Relaxed surfaces of Mg4TiN4 (P-1)

Miller indices refer to the conventional cell with roughly a = 5.5 Å, b = 5.5 Å, c = 8.3 Å, alpha = 70.7°, beta = 83.6°, gamma = 68.9°. A slab's termination, or an adsorbate's site, needn't be the most stable one. Unless it was free, the lattice is the bulk crystal's, which may come from another functional.

A (10-1) slab (16 Mg, 16 N and 4 Ti atoms), relaxed in r2SCAN:
36
Lattice="5.4432 0 0 -0.7693 9.2232 0 0 0 22.6222" pbc="T T F"
Mg 1.586 6.725 7.511
N 0.728 8.543 7.7
Mg 0.872 1.218 7.883
N 0.768 4.908 7.906
Mg 3.279 0.097 8.449
Mg 4.312 5.419 8.372
N 3.349 7.261 8.44
N 2.405 2.079 8.806
Ti -0.488 8.102 9.087
Ti 1.677 3.875 9.185
N 5.072 0.685 9.537
Mg 4.134 2.596 9.956
N 3.234 4.7 10.03
Mg 2.404 6.694 10.313
N 0.328 7.072 10.48
Mg 1.396 1.537 10.686
N 0.588 3.497 10.746
Mg 4.975 5.266 11.09
Mg 4.379 0.211 11.532
N 3.324 1.981 11.877
Mg 2.515 3.94 11.936
N 2.814 7.628 12.142
Mg 0.738 8.006 12.309
N 0.678 0.777 12.592
Mg -0.222 2.882 12.666
N 4.282 4.792 13.086
Ti 2.234 1.603 13.437
Ti 3.63 6.598 13.535
N 1.507 3.398 13.816
Mg 0.632 5.38 14.173
N -0.207 7.439 14.182
Mg 5.043 0.058 14.251
N 3.144 0.57 14.717
Mg 3.039 4.259 14.739
N 2.414 6.157 14.922
Mg 1.556 7.976 15.111

A (10-1) slab with O added as an adsorbate (16 Mg, 16 N, 1 O and 4 Ti atoms), relaxed in r2SCAN with the first 20 atoms held:
37
Lattice="5.4432 0 0 -0.7693 9.2232 0 0 0 22.6222" pbc="T T F"
Mg 1.586 6.725 6.261
N 0.728 8.543 6.45
Mg 0.872 1.218 6.633
N 0.768 4.908 6.656
Mg 4.312 5.419 7.122
Mg 3.279 0.097 7.199
N 3.349 7.261 7.19
N 2.405 2.079 7.556
Ti -0.488 8.102 7.837
Ti 1.677 3.875 7.935
N 5.072 0.685 8.287
Mg 4.134 2.596 8.706
N 3.234 4.7 8.78
Mg 2.404 6.694 9.063
N 0.328 7.072 9.23
Mg 1.396 1.537 9.436
N 0.588 3.497 9.496
Mg 4.975 5.266 9.84
Mg 4.379 0.211 10.282
N 3.324 1.981 10.627
Mg 2.506 3.974 10.674
N 2.812 7.624 10.935
Mg 0.734 8.005 11.077
N 0.696 0.789 11.346
Mg 5.184 2.869 11.475
N 4.303 4.812 11.838
Ti 2.24 1.67 12.159
Ti 3.651 6.589 12.338
N 1.508 3.416 12.515
Mg 0.675 5.347 12.926
Mg 5.087 0.158 13.045
N -0.19 7.481 12.981
N 3.09 0.533 13.537
Mg 3.118 4.101 13.505
O 3.896 1.86 13.605
N 2.449 6.086 13.715
Mg 1.567 7.888 13.945

A (10-1) slab with O added as an adsorbate (16 Mg, 16 N, 1 O and 4 Ti atoms), relaxed in r2SCAN with the first 20 atoms held:
37
Lattice="5.4432 0 0 -0.7693 9.2232 0 0 0 22.6222" pbc="T T F"
Mg 1.586 6.725 6.261
N 0.728 8.543 6.45
Mg 0.872 1.218 6.633
N 0.768 4.908 6.656
Mg 4.312 5.419 7.122
Mg 3.279 0.097 7.199
N 3.349 7.261 7.19
N 2.405 2.079 7.556
Ti -0.488 8.102 7.837
Ti 1.677 3.875 7.935
N 5.072 0.685 8.287
Mg 4.134 2.596 8.706
N 3.234 4.7 8.78
Mg 2.404 6.694 9.063
N 0.328 7.072 9.23
Mg 1.396 1.537 9.436
N 0.588 3.497 9.496
Mg 4.975 5.266 9.84
Mg 4.379 0.211 10.282
N 3.324 1.981 10.627
Mg 2.525 3.956 10.673
N 2.817 7.619 10.868
Mg 0.751 8.005 11.034
N 0.692 0.795 11.331
Mg -0.232 2.895 11.406
N 4.294 4.809 11.824
Ti 2.209 1.638 12.182
Ti 3.655 6.638 12.271
N 1.533 3.425 12.537
Mg 0.658 5.403 12.894
N -0.151 7.422 12.887
Mg 5.381 0.123 13.193
N 3.341 0.561 13.381
Mg 3.071 4.291 13.466
N 2.453 6.169 13.676
Mg 1.583 7.947 13.879
O 1.962 0.671 14.103

A (10-1) slab with O added as an adsorbate (16 Mg, 16 N, 1 O and 4 Ti atoms), relaxed in r2SCAN with the first 20 atoms held:
37
Lattice="5.4432 0 0 -0.7693 9.2232 0 0 0 22.6222" pbc="T T F"
Mg 1.586 6.725 6.261
N 0.728 8.543 6.45
Mg 0.872 1.218 6.633
N 0.768 4.908 6.656
Mg 4.312 5.419 7.122
Mg 3.279 0.097 7.199
N 3.349 7.261 7.19
N 2.405 2.079 7.556
Ti -0.488 8.102 7.837
Ti 1.677 3.875 7.935
N 5.072 0.685 8.287
Mg 4.134 2.596 8.706
N 3.234 4.7 8.78
Mg 2.404 6.694 9.063
N 0.328 7.072 9.23
Mg 1.396 1.537 9.436
N 0.588 3.497 9.496
Mg 4.975 5.266 9.84
Mg 4.379 0.211 10.282
N 3.324 1.981 10.627
Mg 2.513 3.95 10.666
N 2.782 7.64 10.973
Mg 0.707 8.001 11.07
N 0.7 0.759 11.307
Mg 5.199 2.842 11.404
N 4.272 4.785 11.827
Ti 2.265 1.661 12.194
Ti 3.608 6.56 12.339
N 1.494 3.391 12.481
Mg 0.634 5.295 12.893
N -0.237 7.408 12.982
Mg 5.289 0.151 13.078
Mg 3.078 4.088 13.511
N 3.642 1.32 13.582
N 2.407 6.037 13.726
O 2.365 0.479 13.866
Mg 1.463 7.76 13.996

A (10-1) slab with O added as an adsorbate (16 Mg, 16 N, 1 O and 4 Ti atoms), relaxed in r2SCAN with the first 20 atoms held:
37
Lattice="5.4432 0 0 -0.7693 9.2232 0 0 0 22.6222" pbc="T T F"
Mg 1.586 6.725 6.261
N 0.728 8.543 6.45
Mg 0.872 1.218 6.633
N 0.768 4.908 6.656
Mg 4.312 5.419 7.122
Mg 3.279 0.097 7.199
N 3.349 7.261 7.19
N 2.405 2.079 7.556
Ti -0.488 8.102 7.837
Ti 1.677 3.875 7.935
N 5.072 0.685 8.287
Mg 4.134 2.596 8.706
N 3.234 4.7 8.78
Mg 2.404 6.694 9.063
N 0.328 7.072 9.23
Mg 1.396 1.537 9.436
N 0.588 3.497 9.496
Mg 4.975 5.266 9.84
Mg 4.379 0.211 10.282
N 3.324 1.981 10.627
Mg 2.512 3.945 10.672
N 2.821 7.636 10.936
Mg 0.747 7.996 11.082
N 0.658 0.771 11.359
Mg 5.203 2.869 11.405
N 4.287 4.772 11.817
Ti 2.212 1.628 12.178
Ti 3.658 6.563 12.301
N 1.492 3.405 12.519
Mg 0.655 5.357 12.906
N -0.152 7.396 12.941
Mg 5.102 0.005 13.065
N 3.1 0.745 13.526
Mg 3.052 4.196 13.472
N 2.446 6.088 13.663
Mg 1.601 7.88 13.973
O 2.992 9.191 14.547

A (10-1) slab with O added as an adsorbate (16 Mg, 16 N, 1 O and 4 Ti atoms), relaxed in r2SCAN with the first 20 atoms held:
37
Lattice="5.4432 0 0 -0.7693 9.2232 0 0 0 22.6222" pbc="T T F"
Mg 1.586 6.725 6.261
N 0.728 8.543 6.45
Mg 0.872 1.218 6.633
N 0.768 4.908 6.656
Mg 4.312 5.419 7.122
Mg 3.279 0.097 7.199
N 3.349 7.261 7.19
N 2.405 2.079 7.556
Ti -0.488 8.102 7.837
Ti 1.677 3.875 7.935
N 5.072 0.685 8.287
Mg 4.134 2.596 8.706
N 3.234 4.7 8.78
Mg 2.404 6.694 9.063
N 0.328 7.072 9.23
Mg 1.396 1.537 9.436
N 0.588 3.497 9.496
Mg 4.975 5.266 9.84
Mg 4.379 0.211 10.282
N 3.324 1.981 10.627
Mg 2.503 3.969 10.657
N 2.797 7.649 10.879
Mg 0.724 7.968 11.074
N 0.678 0.774 11.357
Mg 5.197 2.88 11.461
N 4.233 4.836 11.739
Ti 2.282 1.494 12.165
Ti 3.61 6.603 12.262
N 1.606 3.365 12.587
Mg 0.591 5.331 13.043
N -0.218 7.415 12.951
Mg 5.076 0.067 13.055
N 3.139 0.481 13.456
O 0.349 3.276 13.463
Mg 3.221 4.243 13.494
N 2.419 6.095 13.662
Mg 1.556 7.906 13.881

A (10-1) slab with S added as an adsorbate (16 Mg, 16 N, 1 S and 4 Ti atoms), relaxed in r2SCAN with the first 20 atoms held:
37
Lattice="5.4432 0 0 -0.7693 9.2232 0 0 0 22.6222" pbc="T T F"
Mg 1.586 6.725 6.261
N 0.728 8.543 6.45
Mg 0.872 1.218 6.633
N 0.768 4.908 6.656
Mg 4.312 5.419 7.122
Mg 3.279 0.097 7.199
N 3.349 7.261 7.19
N 2.405 2.079 7.556
Ti -0.488 8.102 7.837
Ti 1.677 3.875 7.935
N 5.072 0.685 8.287
Mg 4.134 2.596 8.706
N 3.234 4.7 8.78
Mg 2.404 6.694 9.063
N 0.328 7.072 9.23
Mg 1.396 1.537 9.436
N 0.588 3.497 9.496
Mg 4.975 5.266 9.84
Mg 4.379 0.211 10.282
N 3.324 1.981 10.627
Mg 2.517 3.973 10.676
N 2.81 7.644 10.928
Mg 0.739 7.989 11.065
N 0.702 0.778 11.338
Mg 5.184 2.891 11.482
N 4.286 4.822 11.812
Ti 2.213 1.661 12.155
Ti 3.634 6.579 12.314
N 1.519 3.418 12.487
Mg 0.654 5.346 12.907
Mg 5.12 0.059 13.018
N -0.19 7.435 12.955
N 3.075 0.508 13.546
Mg 3.08 4.159 13.538
N 2.429 6.1 13.694
Mg 1.536 7.871 13.954
S 4.038 1.87 14.256

A (10-1) slab with S added as an adsorbate (16 Mg, 16 N, 1 S and 4 Ti atoms), relaxed in r2SCAN with the first 20 atoms held:
37
Lattice="5.4432 0 0 -0.7693 9.2232 0 0 0 22.6222" pbc="T T F"
Mg 1.586 6.725 6.261
N 0.728 8.543 6.45
Mg 0.872 1.218 6.633
N 0.768 4.908 6.656
Mg 4.312 5.419 7.122
Mg 3.279 0.097 7.199
N 3.349 7.261 7.19
N 2.405 2.079 7.556
Ti -0.488 8.102 7.837
Ti 1.677 3.875 7.935
N 5.072 0.685 8.287
Mg 4.134 2.596 8.706
N 3.234 4.7 8.78
Mg 2.404 6.694 9.063
N 0.328 7.072 9.23
Mg 1.396 1.537 9.436
N 0.588 3.497 9.496
Mg 4.975 5.266 9.84
Mg 4.379 0.211 10.282
N 3.324 1.981 10.627
Mg 2.495 3.96 10.701
N 2.848 7.585 10.924
Mg 0.762 7.99 11.056
N 0.677 0.769 11.326
Mg -0.225 2.896 11.407
N 4.241 4.784 11.82
Ti 2.218 1.603 12.173
Ti 3.696 6.573 12.287
N 1.478 3.402 12.583
N -0.139 7.429 12.879
Mg 5.051 0.048 12.982
Mg 0.523 5.286 13.249
N 3.156 0.585 13.435
Mg 3.103 4.055 13.514
N 2.486 6.203 13.831
Mg 1.555 8.031 13.892
S 3.686 5.627 15.097

A (10-1) slab (16 Mg, 16 N and 4 Ti atoms), relaxed in HSE06+D4 with the first 20 atoms held:
36
Lattice="5.4432 0 0 -0.7693 9.2232 0 0 0 22.6222" pbc="T T F"
Mg 1.586 6.725 6.261
N 0.728 8.543 6.45
Mg 0.872 1.218 6.633
N 0.768 4.908 6.656
Mg 4.312 5.419 7.122
Mg 3.279 0.097 7.199
N 3.349 7.261 7.19
N 2.405 2.079 7.556
Ti -0.488 8.102 7.837
Ti 1.677 3.875 7.935
N 5.072 0.685 8.287
Mg 4.134 2.596 8.706
N 3.234 4.7 8.78
Mg 2.404 6.694 9.063
N 0.328 7.072 9.23
Mg 1.396 1.537 9.436
N 0.588 3.497 9.496
Mg 4.975 5.266 9.84
Mg 4.379 0.211 10.282
N 3.324 1.981 10.627
Mg 2.516 3.935 10.67
N 2.815 7.633 10.875
Mg 0.74 8.015 11.033
N 0.683 0.782 11.329
Mg -0.221 2.886 11.397
N 4.284 4.801 11.812
Ti 2.233 1.606 12.167
Ti 3.633 6.601 12.246
N 1.509 3.396 12.542
Mg 0.635 5.382 12.875
N -0.216 7.438 12.89
Mg 5.036 0.055 12.965
N 3.14 0.571 13.421
Mg 3.034 4.273 13.442
N 2.413 6.167 13.61
Mg 1.554 7.978 13.79

A (10-1) slab with O added as an adsorbate (16 Mg, 16 N, 1 O and 4 Ti atoms), relaxed in HSE06+D4 with the first 20 atoms held:
37
Lattice="5.4432 0 0 -0.7693 9.2232 0 0 0 22.6222" pbc="T T F"
Mg 1.586 6.725 6.261
N 0.728 8.543 6.45
Mg 0.872 1.218 6.633
N 0.768 4.908 6.656
Mg 4.312 5.419 7.122
Mg 3.279 0.097 7.199
N 3.349 7.261 7.19
N 2.405 2.079 7.556
Ti -0.488 8.102 7.837
Ti 1.677 3.875 7.935
N 5.072 0.685 8.287
Mg 4.134 2.596 8.706
N 3.234 4.7 8.78
Mg 2.404 6.694 9.063
N 0.328 7.072 9.23
Mg 1.396 1.537 9.436
N 0.588 3.497 9.496
Mg 4.975 5.266 9.84
Mg 4.379 0.211 10.282
N 3.324 1.981 10.627
Mg 2.51 3.97 10.657
N 2.813 7.627 10.917
Mg 0.737 8.016 11.051
N 0.704 0.797 11.333
Mg 5.192 2.876 11.448
N 4.302 4.819 11.815
Ti 2.244 1.677 12.141
Ti 3.652 6.593 12.297
N 1.509 3.416 12.491
Mg 0.676 5.351 12.876
N -0.2 7.478 12.937
Mg 5.081 0.15 13.004
N 3.087 0.517 13.483
Mg 3.106 4.128 13.458
O 3.861 1.818 13.584
N 2.446 6.1 13.654
Mg 1.562 7.893 13.873

A (10-1) slab with S added as an adsorbate (16 Mg, 16 N, 1 S and 4 Ti atoms), relaxed in HSE06+D4 with the first 20 atoms held:
37
Lattice="5.4432 0 0 -0.7693 9.2232 0 0 0 22.6222" pbc="T T F"
Mg 1.586 6.725 6.261
N 0.728 8.543 6.45
Mg 0.872 1.218 6.633
N 0.768 4.908 6.656
Mg 4.312 5.419 7.122
Mg 3.279 0.097 7.199
N 3.349 7.261 7.19
N 2.405 2.079 7.556
Ti -0.488 8.102 7.837
Ti 1.677 3.875 7.935
N 5.072 0.685 8.287
Mg 4.134 2.596 8.706
N 3.234 4.7 8.78
Mg 2.404 6.694 9.063
N 0.328 7.072 9.23
Mg 1.396 1.537 9.436
N 0.588 3.497 9.496
Mg 4.975 5.266 9.84
Mg 4.379 0.211 10.282
N 3.324 1.981 10.627
Mg 2.519 3.97 10.66
N 2.813 7.647 10.914
Mg 0.744 7.996 11.038
N 0.713 0.781 11.322
Mg 5.184 2.897 11.466
N 4.29 4.829 11.79
Ti 2.211 1.669 12.13
Ti 3.642 6.581 12.276
N 1.521 3.416 12.462
Mg 0.663 5.349 12.862
N -0.192 7.435 12.913
Mg 5.122 0.053 12.978
N 3.084 0.518 13.496
Mg 3.082 4.169 13.489
N 2.436 6.11 13.634
Mg 1.546 7.88 13.877
S 4.041 1.869 14.192

A (10-1) slab with CO added as an adsorbate (1 C, 48 Mg, 48 N, 1 O and 12 Ti atoms), relaxed in r2SCAN with the first 56 atoms held:
110
Lattice="4.6739 9.2232 0 -10.8865 0 0 0 0 26.8766" pbc="T T F"
Mg -3.861 6.728 6.252
Mg 1.582 6.728 6.252
N -4.718 8.539 6.457
N 0.725 8.539 6.457
Mg -10.014 1.212 6.635
Mg -4.571 1.212 6.635
N -4.678 4.917 6.666
N 0.765 4.917 6.666
Mg -6.587 5.422 7.099
Mg -1.143 5.422 7.099
Mg -7.608 0.093 7.207
Mg -2.164 0.093 7.207
N -2.101 7.265 7.188
N 3.342 7.265 7.188
N -8.479 2.072 7.554
N -3.035 2.072 7.554
Ti -5.938 8.103 7.846
Ti -0.495 8.103 7.846
Ti -3.756 3.871 7.933
Ti 1.687 3.871 7.933
N -5.811 0.683 8.297
N -0.367 0.683 8.297
Mg -6.747 2.589 8.697
Mg -1.304 2.589 8.697
N -7.645 4.696 8.757
N -2.202 4.696 8.757
Mg -3.065 6.696 9.049
Mg 2.379 6.696 9.049
N -5.138 7.098 9.261
N 0.305 7.098 9.261
Mg -9.484 1.527 9.426
Mg -4.04 1.527 9.426
N -4.833 3.498 9.501
N 0.61 3.498 9.501
Mg -5.904 5.272 9.812
Mg -0.461 5.272 9.812
Mg -6.483 0.201 10.335
Mg -1.04 0.201 10.335
N -7.533 1.983 10.621
N -2.09 1.983 10.621
Mg -8.33 3.957 10.712
Mg -2.887 3.957 10.712
N -2.669 7.631 10.869
N 2.774 7.631 10.869
Mg -4.723 8.005 11.115
Mg 0.721 8.005 11.115
N -10.193 0.779 11.363
N -4.75 0.779 11.363
Mg -5.643 2.902 11.373
Mg -0.199 2.902 11.373
N -6.607 4.836 11.767
N -1.163 4.836 11.767
Ti -8.629 1.59 12.15
Ti -3.186 1.59 12.15
Ti -7.277 6.626 12.226
Ti -1.834 6.626 12.226
N -3.852 3.379 12.61
N 1.581 3.367 12.636
Mg -4.821 5.319 12.979
Mg 0.628 5.296 13.037
N -0.267 7.435 13.01
N -5.719 7.452 13.015
Mg -5.732 0.21 13.26
Mg -0.296 0.232 13.285
N -7.79 0.593 13.518
N -2.346 0.594 13.515
Mg -7.594 4.265 13.67
Mg -2.127 4.257 13.659
N -2.947 6.235 13.729
N 2.516 6.22 13.753
Mg -3.986 8.029 14.032
Mg 1.48 7.997 14.038
Mg -4.56 2.939 14.546
Mg 0.906 2.933 14.643
N -5.602 4.729 14.859
N -0.247 4.679 14.901
Mg -6.451 6.704 14.935
Mg -0.961 6.719 14.915
N -5.299 1.106 15.118
N 0.085 1.144 15.188
Mg -7.345 1.508 15.338
Mg -1.983 1.516 15.348
N -8.212 3.517 15.627
Mg -3.773 5.671 15.618
N -2.854 3.539 15.657
Mg 1.656 5.566 15.873
N 0.81 7.536 16.022
N -4.68 7.574 16.059
Ti -6.669 4.367 16.412
Ti -1.383 4.464 16.449
Ti -4.516 0.052 16.523
Ti -9.955 0.147 16.573
N -2.054 6.194 16.704
N -7.384 6.142 16.806
Mg -2.831 8.11 17.132
Mg 2.598 8.078 17.146
N -8.27 0.882 17.207
N -2.943 0.927 17.199
Mg -3.943 2.765 17.276
Mg -8.75 2.803 17.503
N -5.899 3.214 17.721
Mg -0.402 6.869 17.731
Mg -5.869 7.011 17.732
O 0.486 5.107 17.753
N -1.02 8.775 17.933
N 4.383 8.885 17.955
N -0.86 3.317 18.132
C 0.353 3.787 18.147
Mg -6.499 1.333 18.198
Mg -1.281 1.344 18.256

A (10-1) slab with CO added as an adsorbate (1 C, 48 Mg, 48 N, 1 O and 12 Ti atoms), relaxed in r2SCAN with the first 56 atoms held:
110
Lattice="4.6739 9.2232 0 -10.8865 0 0 0 0 26.8766" pbc="T T F"
Mg -3.861 6.728 6.252
Mg 1.582 6.728 6.252
N -4.718 8.539 6.457
N 0.725 8.539 6.457
Mg -10.014 1.212 6.635
Mg -4.571 1.212 6.635
N -4.678 4.917 6.666
N 0.765 4.917 6.666
Mg -6.587 5.422 7.099
Mg -1.143 5.422 7.099
Mg -7.608 0.093 7.207
Mg -2.164 0.093 7.207
N -2.101 7.265 7.188
N 3.342 7.265 7.188
N -8.479 2.072 7.554
N -3.035 2.072 7.554
Ti -5.938 8.103 7.846
Ti -0.495 8.103 7.846
Ti -3.756 3.871 7.933
Ti 1.687 3.871 7.933
N -5.811 0.683 8.297
N -0.367 0.683 8.297
Mg -6.747 2.589 8.697
Mg -1.304 2.589 8.697
N -7.645 4.696 8.757
N -2.202 4.696 8.757
Mg -3.065 6.696 9.049
Mg 2.379 6.696 9.049
N -5.138 7.098 9.261
N 0.305 7.098 9.261
Mg -9.484 1.527 9.426
Mg -4.04 1.527 9.426
N -4.833 3.498 9.501
N 0.61 3.498 9.501
Mg -5.904 5.272 9.812
Mg -0.461 5.272 9.812
Mg -6.483 0.201 10.335
Mg -1.04 0.201 10.335
N -7.533 1.983 10.621
N -2.09 1.983 10.621
Mg -8.33 3.957 10.712
Mg -2.887 3.957 10.712
N -2.669 7.631 10.869
N 2.774 7.631 10.869
Mg -4.723 8.005 11.115
Mg 0.721 8.005 11.115
N -10.193 0.779 11.363
N -4.75 0.779 11.363
Mg -5.643 2.902 11.373
Mg -0.199 2.902 11.373
N -6.607 4.836 11.767
N -1.163 4.836 11.767
Ti -8.629 1.59 12.15
Ti -3.186 1.59 12.15
Ti -7.277 6.626 12.226
Ti -1.834 6.626 12.226
N -3.857 3.375 12.612
N 1.581 3.372 12.627
Mg -4.827 5.31 12.987
Mg 0.627 5.306 13.014
N -5.718 7.449 13.015
N -0.268 7.438 13.017
Mg -5.733 0.212 13.271
Mg -0.291 0.227 13.283
N -7.789 0.603 13.525
N -2.343 0.583 13.502
Mg -2.14 4.256 13.645
Mg -7.579 4.256 13.673
N -2.951 6.226 13.721
N 2.51 6.22 13.75
Mg -3.974 8.024 14.029
Mg 1.475 8.008 14.045
Mg -4.569 2.931 14.558
Mg 0.905 2.938 14.619
N -5.622 4.71 14.86
N -0.213 4.714 14.891
Mg -6.42 6.697 14.943
Mg -0.957 6.732 14.935
N -5.293 1.083 15.144
N 0.084 1.151 15.179
Mg -1.985 1.501 15.323
Mg -7.36 1.524 15.358
N -8.251 3.524 15.645
N -2.819 3.52 15.63
Mg -3.76 5.654 15.629
Mg 1.746 5.62 15.732
N 0.822 7.509 16.066
N -4.653 7.562 16.051
Ti -6.688 4.353 16.443
Ti -1.332 4.443 16.409
Ti -4.504 0.04 16.563
Ti -9.939 0.127 16.55
N -2.039 6.178 16.706
N -7.367 6.164 16.783
Mg -2.818 8.11 17.14
N -8.301 0.919 17.209
N -2.898 0.936 17.207
Mg 2.62 8.086 17.185
Mg -3.91 2.75 17.252
Mg -9.064 2.804 17.47
N -5.809 3.243 17.694
Mg -5.854 7.004 17.737
Mg -0.407 6.802 17.788
N -0.408 3.322 17.879
N -1.027 8.785 17.945
N 4.415 8.892 17.942
Mg -1.158 1.426 18.142
Mg -6.53 1.396 18.171
C 0.239 4.457 18.214
O 1.448 4.367 18.676

A (10-1) slab (48 Mg, 48 N and 12 Ti atoms), relaxed in r2SCAN with the first 56 atoms held:
108
Lattice="4.6739 9.2232 0 -10.8865 0 0 0 0 26.8766" pbc="T T F"
Mg -3.861 6.728 6.252
Mg 1.582 6.728 6.252
N -4.718 8.539 6.457
N 0.725 8.539 6.457
Mg -10.014 1.212 6.635
Mg -4.571 1.212 6.635
N -4.678 4.917 6.666
N 0.765 4.917 6.666
Mg -6.587 5.422 7.099
Mg -1.143 5.422 7.099
Mg -7.608 0.093 7.207
Mg -2.164 0.093 7.207
N -2.101 7.265 7.188
N 3.342 7.265 7.188
N -8.479 2.072 7.554
N -3.035 2.072 7.554
Ti -5.938 8.103 7.846
Ti -0.495 8.103 7.846
Ti -3.756 3.871 7.933
Ti 1.687 3.871 7.933
N -5.811 0.683 8.297
N -0.367 0.683 8.297
Mg -6.747 2.589 8.697
Mg -1.304 2.589 8.697
N -7.645 4.696 8.757
N -2.202 4.696 8.757
Mg -3.065 6.696 9.049
Mg 2.379 6.696 9.049
N -5.138 7.098 9.261
N 0.305 7.098 9.261
Mg -9.484 1.527 9.426
Mg -4.04 1.527 9.426
N -4.833 3.498 9.501
N 0.61 3.498 9.501
Mg -5.904 5.272 9.812
Mg -0.461 5.272 9.812
Mg -6.483 0.201 10.335
Mg -1.04 0.201 10.335
N -7.533 1.983 10.621
N -2.09 1.983 10.621
Mg -8.33 3.957 10.712
Mg -2.887 3.957 10.712
N -2.669 7.631 10.869
N 2.774 7.631 10.869
Mg -4.723 8.005 11.115
Mg 0.721 8.005 11.115
N -10.193 0.779 11.363
N -4.75 0.779 11.363
Mg -5.643 2.902 11.373
Mg -0.199 2.902 11.373
N -6.607 4.836 11.767
N -1.163 4.836 11.767
Ti -8.629 1.59 12.15
Ti -3.186 1.59 12.15
Ti -7.277 6.626 12.226
Ti -1.834 6.626 12.226
N -3.856 3.38 12.61
N 1.587 3.38 12.61
Mg -4.82 5.313 13.004
Mg 0.623 5.313 13.004
N -5.713 7.436 13.014
N -0.269 7.437 13.013
Mg -5.741 0.21 13.261
Mg -0.296 0.21 13.262
N -7.794 0.584 13.508
N -2.35 0.584 13.507
Mg -7.576 4.259 13.665
Mg -2.133 4.259 13.665
N -2.929 6.232 13.756
N 2.514 6.232 13.756
Mg -3.979 8.015 14.041
Mg 1.464 8.015 14.041
Mg -4.559 2.943 14.565
Mg 0.884 2.942 14.565
N -5.629 4.717 14.876
N -0.186 4.718 14.875
Mg -6.422 6.688 14.951
Mg -0.979 6.688 14.951
N -5.324 1.115 15.116
N 0.118 1.116 15.117
Mg -7.397 1.519 15.328
Mg -1.955 1.519 15.327
N -8.26 3.519 15.619
N -2.817 3.519 15.62
Mg -3.715 5.627 15.68
Mg 1.728 5.626 15.68
N -4.652 7.532 16.08
N 0.791 7.531 16.079
Ti -6.706 4.343 16.443
Ti -1.263 4.344 16.443
Ti -9.968 0.112 16.532
Ti -4.525 0.111 16.531
N -7.427 6.142 16.823
N -1.983 6.143 16.823
N -8.361 0.95 17.19
N -2.918 0.949 17.188
Mg -2.854 8.121 17.17
Mg 2.589 8.121 17.17
Mg -9.319 2.793 17.278
Mg -3.875 2.792 17.278
N -5.784 3.296 17.71
N -0.34 3.298 17.71
Mg -5.892 7.002 17.742
Mg -0.448 7.001 17.742
N -1.07 8.897 17.921
N 4.373 8.898 17.92
Mg -6.601 1.486 18.126
Mg -1.158 1.487 18.124

A (10-1) slab (48 Mg, 48 N and 12 Ti atoms), relaxed in HSE06+D4 with the first 56 atoms held:
108
Lattice="4.6739 9.2232 0 -10.8865 0 0 0 0 26.8766" pbc="T T F"
Mg -3.861 6.728 6.252
Mg 1.582 6.728 6.252
N -4.718 8.539 6.457
N 0.725 8.539 6.457
Mg -10.014 1.212 6.635
Mg -4.571 1.212 6.635
N -4.678 4.917 6.666
N 0.765 4.917 6.666
Mg -6.587 5.422 7.099
Mg -1.143 5.422 7.099
Mg -7.608 0.093 7.207
Mg -2.164 0.093 7.207
N -2.101 7.265 7.188
N 3.342 7.265 7.188
N -8.479 2.072 7.554
N -3.035 2.072 7.554
Ti -5.938 8.103 7.846
Ti -0.495 8.103 7.846
Ti -3.756 3.871 7.933
Ti 1.687 3.871 7.933
N -5.811 0.683 8.297
N -0.367 0.683 8.297
Mg -6.747 2.589 8.697
Mg -1.304 2.589 8.697
N -7.645 4.696 8.757
N -2.202 4.696 8.757
Mg -3.065 6.696 9.049
Mg 2.379 6.696 9.049
N -5.138 7.098 9.261
N 0.305 7.098 9.261
Mg -9.484 1.527 9.426
Mg -4.04 1.527 9.426
N -4.833 3.498 9.501
N 0.61 3.498 9.501
Mg -5.904 5.272 9.812
Mg -0.461 5.272 9.812
Mg -6.483 0.201 10.335
Mg -1.04 0.201 10.335
N -7.533 1.983 10.621
N -2.09 1.983 10.621
Mg -8.33 3.957 10.712
Mg -2.887 3.957 10.712
N -2.669 7.631 10.869
N 2.774 7.631 10.869
Mg -4.723 8.005 11.115
Mg 0.721 8.005 11.115
N -10.193 0.779 11.363
N -4.75 0.779 11.363
Mg -5.643 2.902 11.373
Mg -0.199 2.902 11.373
N -6.607 4.836 11.767
N -1.163 4.836 11.767
Ti -8.629 1.59 12.15
Ti -3.186 1.59 12.15
Ti -7.277 6.626 12.226
Ti -1.834 6.626 12.226
N -3.852 3.372 12.596
N 1.591 3.372 12.596
Mg -4.822 5.304 12.98
Mg 0.622 5.304 12.98
N -5.721 7.435 12.995
N -0.278 7.435 12.995
Mg -5.744 0.211 13.234
Mg -0.301 0.211 13.234
N -7.794 0.581 13.48
N -2.351 0.581 13.48
Mg -7.581 4.261 13.635
Mg -2.138 4.261 13.635
N -2.933 6.234 13.723
N 2.51 6.234 13.723
Mg -3.981 8.013 13.999
Mg 1.463 8.013 13.999
Mg -4.558 2.954 14.535
Mg 0.885 2.954 14.535
N -5.624 4.722 14.845
N -0.181 4.722 14.845
Mg -6.408 6.688 14.915
Mg -0.965 6.688 14.915
N -5.322 1.128 15.07
N 0.122 1.128 15.07
Mg -7.394 1.531 15.273
Mg -1.951 1.531 15.273
N -8.251 3.53 15.578
N -2.808 3.53 15.578
Mg -3.708 5.638 15.633
Mg 1.736 5.638 15.633
N -4.644 7.545 16.025
N 0.799 7.545 16.025
Ti -6.703 4.351 16.392
Ti -1.26 4.351 16.392
Ti -9.961 0.12 16.459
Ti -4.517 0.12 16.459
N -7.418 6.146 16.77
N -1.975 6.146 16.77
N -8.366 0.955 17.117
N -2.923 0.955 17.117
Mg -2.846 8.131 17.087
Mg 2.597 8.131 17.087
Mg -9.323 2.794 17.211
Mg -3.88 2.794 17.211
N -5.784 3.304 17.635
N -0.341 3.304 17.635
Mg -5.89 7.024 17.669
Mg -0.447 7.024 17.669
N -1.067 8.914 17.827
N 4.376 8.914 17.827
Mg -6.601 1.494 18.025
Mg -1.158 1.494 18.025
